Relaxed structures from a DFT study of Si on Ru's site at the antiphase boundary on (110) in RuAl (Pm-3m)

They can include metastable forms and reference structures, such as a clean host or a free molecule. Learned potentials proposed many of the starting structures, and made any amorphous part.

A guest at one site (Al66Ru65Si), relaxed in r2SCAN:
132
Lattice="0 8.4377 0 -8.9495 0 0 -1.4916 0.5593 23.3739" pbc="T T T"
Ru -8.941 1.816 0.937
Ru -5.962 1.815 0.939
Ru -2.97 1.815 0.94
Ru -8.939 6.034 0.947
Al -7.455 8.143 0.949
Al -1.478 8.143 0.948
Al -7.455 3.926 0.954
Al -4.466 3.924 0.953
Al -1.478 3.926 0.953
Ru -5.957 6.033 0.954
Ru -2.974 6.034 0.953
Al -4.466 8.145 0.95
Al -7.464 1.823 3.05
Al -4.466 1.821 3.026
Al -1.466 1.822 3.05
Ru -8.94 3.937 3.07
Ru -5.96 3.932 3.06
Ru -2.968 3.932 3.06
Al -7.457 6.04 3.071
Al -4.464 6.041 3.071
Al -1.474 6.041 3.071
Ru -8.939 8.146 3.061
Ru -5.961 8.149 3.056
Ru -2.968 8.149 3.055
Ru -5.947 1.831 5.121
Ru -2.986 1.83 5.119
Ru -8.94 1.826 5.183
Al -7.461 3.937 5.193
Al -4.466 3.946 5.169
Al -1.47 3.936 5.194
Ru -8.94 6.048 5.206
Ru -5.966 6.046 5.173
Ru -2.962 6.046 5.175
Al -4.465 8.146 5.162
Al -7.46 8.155 5.183
Al -1.472 8.156 5.183
Al -7.38 1.822 7.183
Al -4.467 1.815 7.201
Al -1.552 1.823 7.178
Ru -5.957 3.929 7.296
Ru -2.977 3.927 7.296
Al -7.467 6.04 7.278
Al -4.466 6.04 7.251
Al -1.466 6.039 7.28
Ru -5.961 8.148 7.284
Ru -2.973 8.149 7.284
Ru -8.942 3.845 7.424
Ru -8.942 8.224 7.406
Al -4.465 3.991 9.325
Al -4.465 8.182 9.316
Ru -5.9 1.845 9.407
Ru -3.021 1.844 9.405
Si -8.947 1.962 9.427
Al -7.381 4.042 9.374
Al -1.551 4.045 9.374
Al -7.376 8.159 9.357
Al -1.554 8.154 9.358
Ru -8.938 6.08 9.497
Ru -5.928 6.072 9.479
Ru -3.001 6.072 9.482
Ru -7.473 2.315 11.455
Ru -4.473 2.348 11.547
Ru -1.471 2.313 11.456
Ru -7.458 6.59 11.589
Ru -4.472 6.576 11.584
Ru -1.483 6.591 11.592
Al -8.947 4.44 11.721
Al -5.964 4.451 11.734
Al -2.977 4.451 11.735
Al -5.958 8.667 11.743
Al -2.984 8.667 11.744
Al -8.945 8.655 11.809
Al -8.948 2.357 13.739
Al -5.972 2.365 13.753
Al -2.962 2.365 13.754
Ru -7.456 4.469 13.75
Ru -4.47 4.465 13.759
Ru -1.483 4.47 13.752
Al -8.943 6.582 13.802
Al -5.957 6.583 13.795
Al -2.982 6.581 13.797
Ru -7.445 8.693 13.788
Ru -4.468 8.702 13.773
Ru -1.494 8.69 13.789
Ru -7.454 2.361 15.864
Ru -4.47 2.361 15.867
Ru -1.483 2.362 15.868
Al -8.944 4.468 15.881
Al -5.963 4.468 15.88
Al -2.976 4.468 15.879
Ru -7.452 6.573 15.888
Ru -4.471 6.573 15.887
Ru -1.486 6.572 15.888
Al -8.945 8.69 15.894
Al -5.957 8.689 15.894
Al -2.981 8.69 15.896
Al -8.942 2.364 17.979
Al -5.963 2.364 17.977
Al -2.978 2.363 17.977
Ru -7.453 4.473 17.998
Ru -4.47 4.473 17.994
Ru -1.488 4.473 17.999
Al -8.944 6.583 17.992
Al -5.961 6.583 17.991
Al -2.979 6.584 17.991
Ru -7.453 8.693 18
Ru -4.471 8.695 18.001
Ru -1.486 8.694 18.001
Ru -7.453 2.372 20.097
Ru -4.47 2.372 20.096
Ru -1.487 2.371 20.095
Al -8.942 4.48 20.107
Al -5.96 4.479 20.107
Al -2.98 4.479 20.106
Ru -7.452 6.589 20.104
Ru -4.47 6.59 20.103
Ru -1.486 6.589 20.104
Al -8.942 8.698 20.107
Al -5.961 8.699 20.109
Al -2.979 8.698 20.107
Al -8.944 2.373 22.203
Al -5.958 2.373 22.207
Al -2.976 2.372 22.203
Ru -7.451 4.482 22.217
Ru -4.467 4.482 22.217
Ru -1.485 4.484 22.213
Al -8.941 6.591 22.214
Al -5.959 6.592 22.215
Al -2.978 6.592 22.214
Ru -7.452 8.701 22.216
Ru -4.468 8.7 22.216
Ru -1.484 8.699 22.211

A guest at one site (Al66Ru65Si), relaxed in r2SCAN:
132
Lattice="0 8.4377 0 -8.9495 0 0 -1.4916 0.5593 23.3739" pbc="T T T"
Ru -5.959 1.816 0.946
Ru -2.971 1.818 0.947
Ru -5.958 6.032 0.947
Ru -2.973 6.032 0.948
Al -7.46 8.144 0.93
Al -4.466 8.145 0.886
Al -1.473 8.145 0.929
Ru -8.939 1.822 0.952
Al -7.458 3.926 0.951
Al -4.465 3.925 0.953
Al -1.474 3.926 0.951
Ru -8.94 6.029 0.951
Ru -5.97 3.928 3.05
Ru -8.939 8.144 3.039
Ru -5.916 8.147 2.99
Ru -3.013 8.146 2.99
Al -7.457 1.818 3.072
Al -4.464 1.843 3.061
Al -1.472 1.817 3.073
Ru -8.938 3.929 3.083
Ru -2.957 3.928 3.051
Al -7.453 6.038 3.075
Al -4.465 6.014 3.068
Al -1.475 6.038 3.075
Al -7.339 8.147 5.007
Al -1.591 8.147 5.006
Al -4.465 3.928 5.144
Ru -5.954 1.818 5.171
Ru -2.974 1.818 5.171
Al -7.461 3.927 5.176
Al -1.469 3.927 5.176
Ru -5.96 6.041 5.181
Ru -2.971 6.041 5.18
Al -4.465 8.143 5.155
Ru -8.939 1.708 5.275
Ru -8.94 6.144 5.269
Si -8.945 8.184 7.049
Al -4.466 1.782 7.259
Al -7.373 1.903 7.27
Al -1.558 1.903 7.27
Ru -8.941 3.914 7.312
Ru -5.922 3.928 7.288
Ru -3.01 3.926 7.29
Al -1.528 5.949 7.286
Al -7.405 5.951 7.287
Al -4.466 6.059 7.268
Ru -6.061 8.135 7.277
Ru -2.868 8.135 7.277
Al -7.425 3.939 9.331
Al -1.503 3.939 9.333
Al -4.464 3.954 9.346
Al -4.463 8.163 9.288
Ru -8.937 1.789 9.435
Al -7.443 8.164 9.383
Al -1.487 8.164 9.386
Ru -5.956 1.814 9.473
Ru -2.97 1.813 9.474
Ru -8.939 6.029 9.47
Ru -5.967 6.058 9.481
Ru -2.962 6.058 9.481
Ru -7.464 2.357 11.559
Ru -4.474 2.358 11.571
Ru -1.481 2.359 11.563
Ru -7.45 6.586 11.587
Ru -4.472 6.568 11.579
Ru -1.491 6.584 11.589
Al -8.948 4.471 11.73
Al -5.965 4.452 11.74
Al -2.978 4.453 11.742
Al -8.947 8.676 11.748
Al -5.956 8.672 11.742
Al -2.985 8.673 11.743
Al -8.945 2.382 13.792
Al -5.966 2.382 13.791
Al -2.974 2.381 13.791
Ru -7.456 4.491 13.769
Ru -4.47 4.485 13.771
Ru -1.485 4.49 13.771
Al -8.945 6.603 13.801
Al -5.959 6.599 13.799
Al -2.981 6.599 13.8
Ru -7.452 8.71 13.775
Ru -4.47 8.71 13.771
Ru -1.487 8.708 13.776
Ru -7.454 2.372 15.889
Ru -4.471 2.37 15.886
Ru -1.486 2.371 15.89
Al -8.945 4.483 15.889
Al -5.961 4.481 15.886
Al -2.98 4.481 15.886
Ru -7.453 6.587 15.892
Ru -4.471 6.589 15.891
Ru -1.488 6.588 15.893
Al -8.943 8.7 15.888
Al -5.961 8.701 15.888
Al -2.98 8.701 15.888
Al -8.944 2.374 17.994
Al -5.961 2.375 17.994
Al -2.981 2.374 17.992
Ru -7.454 4.483 18
Ru -4.471 4.484 17.999
Ru -1.489 4.484 17.999
Al -8.944 6.593 17.995
Al -5.962 6.592 17.996
Al -2.98 6.594 17.995
Ru -7.453 8.703 17.997
Ru -4.471 8.703 17.998
Ru -1.487 8.704 17.995
Ru -7.454 2.378 20.107
Ru -4.469 2.378 20.106
Ru -1.487 2.381 20.104
Al -8.941 4.486 20.105
Al -5.96 4.486 20.106
Al -2.982 4.486 20.105
Ru -7.454 6.596 20.107
Ru -4.47 6.596 20.107
Ru -1.487 6.593 20.104
Al -8.947 8.704 20.096
Al -5.96 8.705 20.101
Al -2.975 8.704 20.096
Al -8.946 2.377 22.216
Al -5.958 2.375 22.214
Al -2.973 2.377 22.217
Ru -7.45 4.485 22.214
Ru -4.469 4.485 22.215
Ru -1.485 4.485 22.206
Al -8.946 6.593 22.216
Al -5.958 6.594 22.214
Al -2.974 6.593 22.216
Ru -7.458 8.704 22.198
Ru -4.462 8.704 22.198
Ru -1.484 8.703 22.201

A guest at one site (Al66Ru65Si), relaxed in r2SCAN:
132
Lattice="0 8.4377 0 -8.9495 0 0 -1.4916 0.5593 23.3739" pbc="T T T"
Ru -8.939 1.816 0.945
Ru -5.928 1.815 0.905
Ru -3.003 1.815 0.906
Al -4.465 3.942 0.943
Ru -5.968 6.034 0.939
Ru -2.961 6.034 0.94
Al -4.466 8.128 0.943
Al -7.459 3.925 0.957
Al -1.473 3.924 0.956
Ru -8.94 6.036 0.973
Al -7.459 8.146 0.96
Al -1.474 8.146 0.96
Al -1.554 1.818 2.949
Al -7.375 1.818 2.954
Al -4.465 6.036 3.027
Al -4.465 1.819 3.067
Ru -8.938 3.85 3.132
Ru -5.957 3.923 3.051
Ru -2.971 3.922 3.051
Al -7.455 6.038 3.066
Al -1.475 6.038 3.066
Ru -8.94 8.228 3.138
Ru -5.955 8.151 3.052
Ru -2.975 8.151 3.053
Si -8.953 1.815 5.18
Ru -6.059 1.816 5.169
Ru -2.858 1.817 5.168
Al -4.465 3.879 5.16
Al -7.374 4.024 5.16
Al -1.556 4.027 5.16
Ru -8.939 6.037 5.171
Ru -5.902 6.037 5.164
Ru -3.03 6.036 5.164
Al -7.373 8.045 5.162
Al -1.558 8.041 5.162
Al -4.465 8.187 5.162
Al -4.465 1.808 7.248
Ru -8.94 3.828 7.195
Al -7.451 6.029 7.246
Al -1.48 6.029 7.245
Ru -8.941 8.235 7.196
Ru -5.956 3.916 7.283
Ru -2.974 3.917 7.284
Al -4.467 6.027 7.284
Ru -5.957 8.141 7.286
Ru -2.974 8.139 7.287
Al -7.366 1.81 7.364
Al -1.566 1.809 7.369
Al -7.455 3.942 9.304
Al -1.474 3.942 9.307
Al -4.465 3.953 9.329
Al -7.463 8.159 9.304
Al -4.464 8.156 9.327
Al -1.466 8.158 9.305
Ru -8.939 6.024 9.436
Ru -8.94 1.824 9.473
Ru -5.938 1.825 9.507
Ru -2.989 1.824 9.509
Ru -5.967 6.042 9.479
Ru -2.96 6.041 9.478
Ru -7.453 2.36 11.581
Ru -4.473 2.36 11.601
Ru -1.487 2.36 11.584
Ru -7.46 6.58 11.564
Ru -4.473 6.571 11.572
Ru -1.487 6.579 11.565
Al -8.946 4.46 11.715
Al -5.965 4.455 11.733
Al -2.978 4.454 11.733
Al -8.947 8.677 11.731
Al -5.965 8.666 11.734
Al -2.978 8.667 11.736
Al -8.943 2.384 13.796
Al -5.965 2.384 13.8
Al -2.976 2.383 13.8
Ru -7.456 4.494 13.765
Ru -4.469 4.492 13.77
Ru -1.483 4.493 13.766
Al -8.945 6.603 13.791
Al -5.963 6.601 13.79
Al -2.976 6.601 13.792
Ru -7.453 8.709 13.769
Ru -4.47 8.708 13.769
Ru -1.486 8.708 13.77
Ru -7.454 2.374 15.889
Ru -4.47 2.373 15.889
Ru -1.485 2.374 15.888
Al -8.944 4.486 15.885
Al -5.963 4.485 15.885
Al -2.979 4.485 15.885
Ru -7.453 6.592 15.888
Ru -4.472 6.592 15.887
Ru -1.487 6.592 15.889
Al -8.944 8.703 15.886
Al -5.962 8.704 15.887
Al -2.979 8.703 15.886
Al -8.946 2.376 17.988
Al -5.961 2.376 17.99
Al -2.978 2.376 17.986
Ru -7.454 4.487 18
Ru -4.471 4.487 17.999
Ru -1.487 4.489 17.998
Al -8.942 6.595 17.992
Al -5.962 6.595 17.994
Al -2.982 6.595 17.991
Ru -7.455 8.705 18.001
Ru -4.471 8.704 18.001
Ru -1.488 8.703 17.999
Ru -7.459 2.379 20.096
Ru -4.465 2.379 20.095
Ru -1.486 2.379 20.098
Al -8.947 4.489 20.107
Al -5.96 4.487 20.106
Al -2.976 4.488 20.107
Ru -7.454 6.598 20.108
Ru -4.469 6.598 20.107
Ru -1.487 6.598 20.098
Al -8.948 8.705 20.108
Al -5.96 8.707 20.107
Al -2.975 8.705 20.108
Al -8.952 2.377 22.205
Al -5.958 2.377 22.173
Al -2.968 2.377 22.205
Ru -7.453 4.486 22.21
Ru -4.465 4.488 22.211
Ru -1.484 4.492 22.215
Al -8.952 6.596 22.22
Al -5.959 6.596 22.216
Al -2.966 6.596 22.22
Ru -7.454 8.704 22.212
Ru -4.465 8.703 22.213
Ru -1.485 8.699 22.217

A guest at one site (Al66Ru65Si), relaxed in r2SCAN:
132
Lattice="0 8.4377 0 -8.9495 0 0 -1.4916 0.5593 23.3739" pbc="T T T"
Si -8.954 1.822 0.945
Ru -6.063 1.815 0.947
Ru -2.856 1.815 0.945
Al -4.466 3.875 0.943
Al -7.381 4.026 0.944
Al -1.552 4.03 0.944
Ru -8.939 6.034 0.949
Ru -5.897 6.034 0.945
Ru -3.035 6.033 0.948
Al -7.383 8.045 0.944
Al -1.551 8.041 0.944
Al -4.465 8.195 0.943
Al -4.464 1.813 3.044
Ru -8.94 3.842 2.971
Ru -5.956 3.918 3.049
Ru -5.957 8.146 3.049
Ru -8.941 8.218 2.975
Ru -2.974 3.92 3.051
Al -7.455 6.032 3.051
Al -4.467 6.033 3.091
Al -1.475 6.031 3.05
Ru -2.973 8.144 3.052
Al -7.382 1.813 3.161
Al -1.551 1.814 3.164
Ru -8.941 6.036 5.138
Ru -8.941 1.817 5.165
Ru -5.929 1.817 5.196
Ru -3.004 1.817 5.197
Al -7.457 3.923 5.151
Al -4.467 3.939 5.167
Al -1.474 3.923 5.153
Ru -5.968 6.036 5.169
Ru -2.963 6.036 5.168
Al -7.457 8.144 5.154
Al -4.467 8.128 5.167
Al -1.475 8.144 5.155
Al -7.456 1.807 7.262
Al -4.468 1.808 7.293
Al -1.477 1.807 7.262
Ru -8.941 3.922 7.277
Ru -5.961 3.919 7.283
Ru -2.974 3.919 7.283
Al -7.458 6.026 7.251
Al -4.468 6.026 7.256
Al -1.474 6.026 7.251
Ru -8.942 8.132 7.279
Ru -5.959 8.136 7.285
Ru -2.975 8.136 7.285
Al -7.451 3.953 9.317
Al -4.466 3.954 9.319
Al -1.479 3.953 9.316
Al -7.45 8.171 9.317
Al -4.465 8.169 9.321
Al -1.48 8.17 9.318
Ru -8.941 1.831 9.479
Ru -5.959 1.831 9.483
Ru -2.972 1.83 9.481
Ru -8.938 6.049 9.479
Ru -5.955 6.05 9.476
Ru -2.97 6.046 9.474
Ru -7.454 2.363 11.579
Ru -4.472 2.362 11.576
Ru -1.487 2.362 11.576
Ru -7.453 6.58 11.576
Ru -4.473 6.58 11.572
Ru -1.486 6.582 11.575
Al -8.945 4.459 11.731
Al -5.962 4.458 11.732
Al -2.979 4.46 11.73
Al -8.944 8.676 11.732
Al -5.962 8.676 11.733
Al -2.979 8.676 11.732
Al -8.946 2.382 13.789
Al -5.96 2.383 13.792
Al -2.975 2.382 13.788
Ru -7.452 4.491 13.77
Ru -4.468 4.491 13.769
Ru -1.486 4.491 13.768
Al -8.942 6.601 13.791
Al -5.959 6.601 13.794
Al -2.979 6.601 13.79
Ru -7.452 8.709 13.77
Ru -4.468 8.709 13.769
Ru -1.485 8.707 13.768
Ru -7.458 2.374 15.881
Ru -4.464 2.374 15.88
Ru -1.486 2.375 15.886
Al -8.948 4.487 15.887
Al -5.96 4.485 15.886
Al -2.975 4.488 15.888
Ru -7.453 6.593 15.892
Ru -4.47 6.593 15.89
Ru -1.486 6.594 15.882
Al -8.947 8.704 15.888
Al -5.96 8.705 15.886
Al -2.976 8.703 15.888
Al -8.951 2.375 17.986
Al -5.96 2.376 17.955
Al -2.972 2.375 17.986
Ru -7.456 4.487 17.999
Ru -4.468 4.488 18
Ru -1.487 4.49 18.004
Al -8.956 6.594 17.997
Al -5.961 6.594 17.996
Al -2.967 6.594 17.996
Ru -7.455 8.702 17.999
Ru -4.469 8.702 18
Ru -1.486 8.699 18.003
Ru -7.425 2.378 20.065
Ru -4.499 2.377 20.065
Ru -1.485 2.377 20.1
Al -8.953 4.485 20.118
Al -5.96 4.502 20.104
Al -2.968 4.484 20.118
Ru -7.465 6.596 20.096
Ru -4.457 6.596 20.096
Ru -1.487 6.596 20.126
Al -8.953 8.706 20.117
Al -5.96 8.688 20.105
Al -2.968 8.706 20.117
Al -8.872 2.374 22.108
Al -3.047 2.374 22.102
Al -5.959 2.373 22.224
Ru -7.451 4.482 22.21
Ru -4.468 4.48 22.212
Al -8.951 6.592 22.22
Al -5.958 6.594 22.18
Al -2.969 6.592 22.221
Ru -7.452 8.704 22.211
Ru -4.466 8.706 22.212
Ru -1.484 4.404 22.29
Ru -1.485 8.779 22.288

A guest at one site (Al66Ru65Si), relaxed in r2SCAN:
132
Lattice="0 8.4377 0 -8.9495 0 0 -1.4916 0.5593 23.3739" pbc="T T T"
Ru -5.957 1.734 0.867
Ru -8.939 1.81 0.946
Ru -2.975 1.808 0.945
Al -7.441 3.922 0.939
Al -4.473 3.922 0.938
Ru -8.94 6.033 0.947
Ru -2.974 6.035 0.946
Ru -5.957 6.107 0.871
Al -1.482 8.142 0.932
Al -1.485 3.922 0.977
Al -7.519 8.141 1.051
Al -4.397 8.141 1.051
Al -7.438 1.811 3.045
Al -4.475 1.811 3.045
Ru -5.957 3.922 3.03
Al -7.439 6.033 3.046
Al -4.475 6.034 3.046
Al -1.483 1.831 3.058
Ru -8.927 3.922 3.06
Ru -2.987 3.922 3.059
Al -1.483 6.015 3.058
Ru -8.97 8.141 3.091
Ru -5.957 8.141 3.055
Ru -2.942 8.141 3.089
Ru -8.938 1.818 5.16
Ru -5.957 1.82 5.158
Ru -2.977 1.818 5.161
Al -7.438 3.923 5.161
Al -4.477 3.924 5.162
Al -1.484 3.923 5.163
Ru -8.939 6.034 5.161
Ru -5.958 6.031 5.158
Ru -2.975 6.034 5.162
Al -7.442 8.142 5.171
Al -4.472 8.142 5.17
Al -1.484 8.143 5.202
Al -7.446 1.807 7.255
Al -4.469 1.808 7.256
Al -1.485 1.806 7.256
Ru -8.942 3.917 7.281
Ru -5.958 3.917 7.289
Ru -2.974 3.917 7.282
Al -7.446 6.024 7.255
Al -4.469 6.023 7.255
Al -1.484 6.025 7.257
Ru -8.938 8.135 7.29
Ru -5.958 8.136 7.286
Ru -2.98 8.135 7.291
Al -7.451 3.95 9.321
Al -4.463 3.951 9.321
Al -1.482 3.951 9.319
Al -7.445 8.169 9.324
Al -4.468 8.17 9.326
Al -1.482 8.169 9.322
Ru -8.939 1.826 9.473
Ru -5.956 1.828 9.476
Ru -2.972 1.829 9.476
Ru -8.94 6.045 9.474
Ru -5.958 6.044 9.477
Ru -2.974 6.047 9.477
Ru -7.452 2.365 11.573
Ru -4.471 2.364 11.576
Ru -1.487 2.362 11.573
Ru -7.454 6.581 11.574
Ru -4.471 6.583 11.577
Ru -1.489 6.581 11.574
Al -8.948 4.459 11.729
Al -5.959 4.46 11.729
Al -2.978 4.459 11.731
Al -8.943 8.677 11.724
Al -5.965 8.678 11.726
Al -2.978 8.678 11.727
Al -8.941 2.386 13.794
Al -5.964 2.386 13.795
Al -2.976 2.384 13.793
Ru -7.452 4.493 13.761
Ru -4.468 4.493 13.769
Ru -1.486 4.492 13.768
Al -8.942 6.602 13.794
Al -5.964 6.602 13.795
Al -2.976 6.604 13.794
Ru -7.452 8.711 13.764
Ru -4.473 8.712 13.76
Ru -1.481 8.712 13.759
Al -2.977 8.705 15.848
Ru -7.453 2.379 15.892
Ru -4.471 2.376 15.889
Ru -1.486 2.376 15.888
Al -8.934 4.486 15.888
Al -5.972 4.486 15.888
Al -2.977 4.486 15.887
Ru -7.453 6.59 15.892
Ru -4.472 6.592 15.889
Ru -1.484 6.591 15.889
Al -8.938 8.706 15.88
Al -5.968 8.705 15.879
Al -8.936 2.375 18.004
Al -5.971 2.376 18.004
Al -2.978 2.395 17.992
Ru -7.453 4.488 18.02
Ru -4.483 4.487 17.99
Ru -1.474 4.487 17.991
Al -8.935 6.598 18.005
Al -5.972 6.598 18.005
Al -2.977 6.579 17.992
Ru -7.453 8.706 17.995
Ru -4.44 8.706 17.959
Ru -1.518 8.706 17.961
Al -9.013 8.706 19.999
Al -5.891 8.706 19.999
Ru -4.47 2.376 20.103
Ru -1.487 2.374 20.104
Al -8.937 4.487 20.112
Al -5.969 4.487 20.111
Al -2.976 4.487 20.073
Ru -4.471 6.6 20.103
Ru -1.486 6.602 20.105
Al -2.978 8.705 20.118
Ru -7.453 2.302 20.179
Ru -7.453 6.676 20.183
Al -2.976 2.327 22.212
Al -9.01 2.474 22.211
Al -5.892 2.475 22.211
Ru -7.451 4.484 22.212
Ru -4.41 4.485 22.21
Ru -1.542 4.484 22.213
Al -9.01 6.494 22.213
Al -5.892 6.495 22.213
Al -2.976 6.642 22.211
Ru -10.326 8.703 22.212
Si -7.451 8.703 22.212
Ru -4.576 8.703 22.212
